Relaxed surfaces of V4GaC3 (P63/mmc)

Miller indices refer to the conventional cell with roughly a = 2.9 Å, c = 22.4 Å. A slab's termination, or an adsorbate's site, needn't be the most stable one. Unless it was free, the lattice is the bulk crystal's, which may come from another functional.

A (10-10) slab (18 C, 6 Ga and 24 V atoms), relaxed in RPBE with the first 32 atoms held:
48
Lattice="2.9447 0 0 0 22.7397 0 0 0 26.4609" pbc="T T F"
C 0 0 10.68
C 0 11.37 10.68
V 0 14.891 10.68
V 0 19.218 10.68
V 1.472 1.243 11.53
V 1.472 10.127 11.53
C 1.472 13.832 11.53
C 1.472 20.278 11.53
C 0 2.462 12.38
C 0 8.908 12.38
V 0 12.613 12.38
Ga 0 17.055 12.38
V 0 21.497 12.38
C 1.472 0 13.23
V 1.472 3.521 13.23
V 1.472 7.849 13.23
C 1.472 11.37 13.23
V 1.472 14.891 13.23
V 1.472 19.218 13.23
V 0 1.243 14.081
Ga 0 5.685 14.081
V 0 10.127 14.081
C 0 13.832 14.081
C 0 20.278 14.081
C 1.472 2.462 14.931
C 1.472 8.908 14.931
V 1.472 12.613 14.931
V 1.472 21.497 14.931
C 0 0 15.781
V 0 3.521 15.781
V 0 7.849 15.781
C 0 11.37 15.781
Ga 0 17.055 7.39
V 1.472 14.922 8.36
V 1.472 19.188 8.36
C 0 13.735 8.902
C 0 20.375 8.902
Ga 1.472 17.055 9.927
V 1.472 12.626 9.969
V 1.472 21.484 9.969
V 1.472 1.256 16.492
Ga 1.472 5.685 16.534
V 1.472 10.114 16.492
C 0 2.365 17.559
C 0 9.005 17.559
V 1.472 3.552 18.1
V 1.472 7.818 18.1
Ga 0 5.685 19.07

A (10-10) slab with H added as an adsorbate (36 C, 12 Ga, 1 H and 48 V atoms), relaxed in RPBE with the first 80 atoms held:
97
Lattice="5.8894 0 0 0 22.7397 0 0 0 26.4609" pbc="T T F"
Ga 0 17.055 6.14
Ga 2.945 17.055 6.14
V 1.472 14.922 7.11
V 4.417 14.922 7.11
V 1.472 19.188 7.11
V 4.417 19.188 7.11
C 0 13.735 7.652
C 2.945 13.735 7.652
C 0 20.375 7.652
C 2.945 20.375 7.652
V 1.472 12.626 8.719
V 4.417 12.626 8.719
Ga 1.472 17.055 8.677
Ga 4.417 17.055 8.677
V 1.472 21.484 8.719
V 4.417 21.484 8.719
C 0 0 9.43
C 2.945 0 9.43
C 0 11.37 9.43
C 2.945 11.37 9.43
V 0 14.891 9.43
V 2.945 14.891 9.43
V 0 19.218 9.43
V 2.945 19.218 9.43
V 1.472 1.243 10.28
V 4.417 1.243 10.28
V 1.472 10.127 10.28
V 4.417 10.127 10.28
C 1.472 13.832 10.28
C 4.417 13.832 10.28
C 1.472 20.278 10.28
C 4.417 20.278 10.28
C 0 2.462 11.13
C 2.945 2.462 11.13
C 0 8.908 11.13
C 2.945 8.908 11.13
V 0 12.613 11.13
V 2.945 12.613 11.13
Ga 0 17.055 11.13
Ga 2.945 17.055 11.13
V 0 21.497 11.13
V 2.945 21.497 11.13
C 1.472 0 11.98
C 4.417 0 11.98
V 1.472 3.521 11.98
V 4.417 3.521 11.98
V 1.472 7.849 11.98
V 4.417 7.849 11.98
C 1.472 11.37 11.98
C 4.417 11.37 11.98
V 1.472 14.891 11.98
V 4.417 14.891 11.98
V 1.472 19.218 11.98
V 4.417 19.218 11.98
V 0 1.243 12.831
V 2.945 1.243 12.831
Ga 0 5.685 12.831
Ga 2.945 5.685 12.831
V 0 10.127 12.831
V 2.945 10.127 12.831
C 0 13.832 12.831
C 2.945 13.832 12.831
C 0 20.278 12.831
C 2.945 20.278 12.831
C 1.472 2.462 13.681
C 4.417 2.462 13.681
C 1.472 8.908 13.681
C 4.417 8.908 13.681
V 1.472 12.613 13.681
V 4.417 12.613 13.681
V 1.472 21.497 13.681
V 4.417 21.497 13.681
C 0 0 14.531
C 2.945 0 14.531
V 0 3.521 14.531
V 2.945 3.521 14.531
V 0 7.849 14.531
V 2.945 7.849 14.531
C 0 11.37 14.531
C 2.945 11.37 14.531
V 1.472 1.258 15.242
V 4.417 1.258 15.242
V 1.474 10.107 15.244
V 4.415 10.107 15.244
Ga 1.466 5.69 15.291
Ga 4.424 5.69 15.291
C 0 2.373 16.306
C 2.945 2.352 16.309
C 0 9.025 16.281
C 2.945 8.994 16.317
V 1.49 3.545 16.855
V 4.399 3.545 16.855
V 1.452 7.831 16.874
V 4.437 7.831 16.874
Ga 2.944 5.684 17.843
Ga 0 5.472 17.874
H 0 7.28 18.073

A (10-10) slab with H added as an adsorbate (36 C, 12 Ga, 1 H and 48 V atoms), relaxed in RPBE with the first 80 atoms held:
97
Lattice="5.8894 0 0 0 22.7397 0 0 0 26.4609" pbc="T T F"
Ga 0 17.055 6.14
Ga 2.945 17.055 6.14
V 1.472 14.922 7.11
V 4.417 14.922 7.11
V 1.472 19.188 7.11
V 4.417 19.188 7.11
C 0 13.735 7.652
C 2.945 13.735 7.652
C 0 20.375 7.652
C 2.945 20.375 7.652
V 1.472 12.626 8.719
V 4.417 12.626 8.719
Ga 1.472 17.055 8.677
Ga 4.417 17.055 8.677
V 1.472 21.484 8.719
V 4.417 21.484 8.719
C 0 0 9.43
C 2.945 0 9.43
C 0 11.37 9.43
C 2.945 11.37 9.43
V 0 14.891 9.43
V 2.945 14.891 9.43
V 0 19.218 9.43
V 2.945 19.218 9.43
V 1.472 1.243 10.28
V 4.417 1.243 10.28
V 1.472 10.127 10.28
V 4.417 10.127 10.28
C 1.472 13.832 10.28
C 4.417 13.832 10.28
C 1.472 20.278 10.28
C 4.417 20.278 10.28
C 0 2.462 11.13
C 2.945 2.462 11.13
C 0 8.908 11.13
C 2.945 8.908 11.13
V 0 12.613 11.13
V 2.945 12.613 11.13
Ga 0 17.055 11.13
Ga 2.945 17.055 11.13
V 0 21.497 11.13
V 2.945 21.497 11.13
C 1.472 0 11.98
C 4.417 0 11.98
V 1.472 3.521 11.98
V 4.417 3.521 11.98
V 1.472 7.849 11.98
V 4.417 7.849 11.98
C 1.472 11.37 11.98
C 4.417 11.37 11.98
V 1.472 14.891 11.98
V 4.417 14.891 11.98
V 1.472 19.218 11.98
V 4.417 19.218 11.98
V 0 1.243 12.831
V 2.945 1.243 12.831
Ga 0 5.685 12.831
Ga 2.945 5.685 12.831
V 0 10.127 12.831
V 2.945 10.127 12.831
C 0 13.832 12.831
C 2.945 13.832 12.831
C 0 20.278 12.831
C 2.945 20.278 12.831
C 1.472 2.462 13.681
C 4.417 2.462 13.681
C 1.472 8.908 13.681
C 4.417 8.908 13.681
V 1.472 12.613 13.681
V 4.417 12.613 13.681
V 1.472 21.497 13.681
V 4.417 21.497 13.681
C 0 0 14.531
C 2.945 0 14.531
V 0 3.521 14.531
V 2.945 3.521 14.531
V 0 7.849 14.531
V 2.945 7.849 14.531
C 0 11.37 14.531
C 2.945 11.37 14.531
V 4.417 1.251 15.238
Ga 4.417 5.692 15.241
V 1.472 10.112 15.243
V 4.417 10.109 15.244
V 1.472 1.268 15.252
Ga 1.472 5.666 15.294
C 0.002 2.377 16.304
C 2.943 2.377 16.304
C 2.949 9.004 16.311
C 5.886 9.004 16.311
V 4.417 3.586 16.799
V 1.472 7.814 16.838
V 1.472 3.535 16.936
V 4.417 7.815 16.852
Ga 0.011 5.695 17.789
Ga 2.933 5.695 17.789
H 1.472 4.38 18.501
